Relaxed crystal structures

Mn2OF2 (I-42d), relaxed in r2SCAN+U:
{"group": "I-42d", "cell": {"a": 5.668, "c": 7.618}, "sites": [["O", "4a", 0, 0, 0], ["Mn", "8d", 0.2017, 0.25, 0.125], ["F", "8d", 0.5714, 0.25, 0.125]]}

Mn2TiO2F4 (P42nm), relaxed in r2SCAN+U:
{"group": "P4_2nm", "cell": {"a": 4.761, "c": 9.721}, "sites": [["Mn", "2a", 0, 0, 0], ["Mn", "2a", 0, 0, 0.3464], ["Ti", "2a", 0, 0, 0.6431], ["O", "4c", 0.3048, 0.3048, 0.0196], ["F", "4c", 0.2886, 0.2886, 0.6759], ["F", "4c", 0.3117, 0.3117, 0.318]]}

Mn2OF2 (Cc), relaxed in r2SCAN+U:
{"group": "Cc", "cell": {"a": 9.855, "b": 5.784, "c": 5.81, "beta": 130.34}, "sites": [["Mn", "4a", 0.353, 0.6865, 0.647], ["Mn", "4a", 0.1332, 0.7627, 0.8545], ["F", "4a", 0.2204, 0.0887, 0.7673], ["O", "4a", 0.3786, 0.6288, 0.0274], ["F", "4a", 0.0726, 0.5885, 0.413]]}

Mn2OF2 (Cc), relaxed in r2SCAN:
{"group": "Cc", "cell": {"a": 9.747, "b": 5.775, "c": 5.795, "beta": 130.44}, "sites": [["Mn", "4a", 0.353, 0.6836, 0.647], ["Mn", "4a", 0.1327, 0.7647, 0.8528], ["F", "4a", 0.2195, 0.0936, 0.7671], ["O", "4a", 0.3777, 0.629, 0.0252], ["F", "4a", 0.0694, 0.5849, 0.4083]]}

Mn2OF2 (P-1), relaxed in r2SCAN+U:
{"group": "P-1", "cell": {"a": 3.397, "b": 6.03, "c": 6.96, "alpha": 106.79, "beta": 95.92, "gamma": 102.45}, "sites": [["Mn", "2i", 0.1163, 0.305, 0.3684], ["Mn", "2i", 0.3597, 0.7276, 0.196], ["O", "2i", 0.3488, 0.6911, 0.4692], ["F", "2i", 0.0633, 0.0614, 0.8141], ["F", "2i", 0.2512, 0.585, 0.8772]]}

Mn2OF2 (Pna21), relaxed in r2SCAN+U:
{"group": "Pna2_1", "cell": {"a": 5.671, "b": 8.478, "c": 5.143}, "sites": [["O", "4a", 0.0912, 0.1286, 0], ["Mn", "4a", 0.4293, 0.1664, 0.8677], ["Mn", "4a", 0.04, 0.0884, 0.3812], ["F", "4a", 0.7364, 0.2075, 0.544], ["F", "4a", 0.6411, 0.005, 0.0605]]}
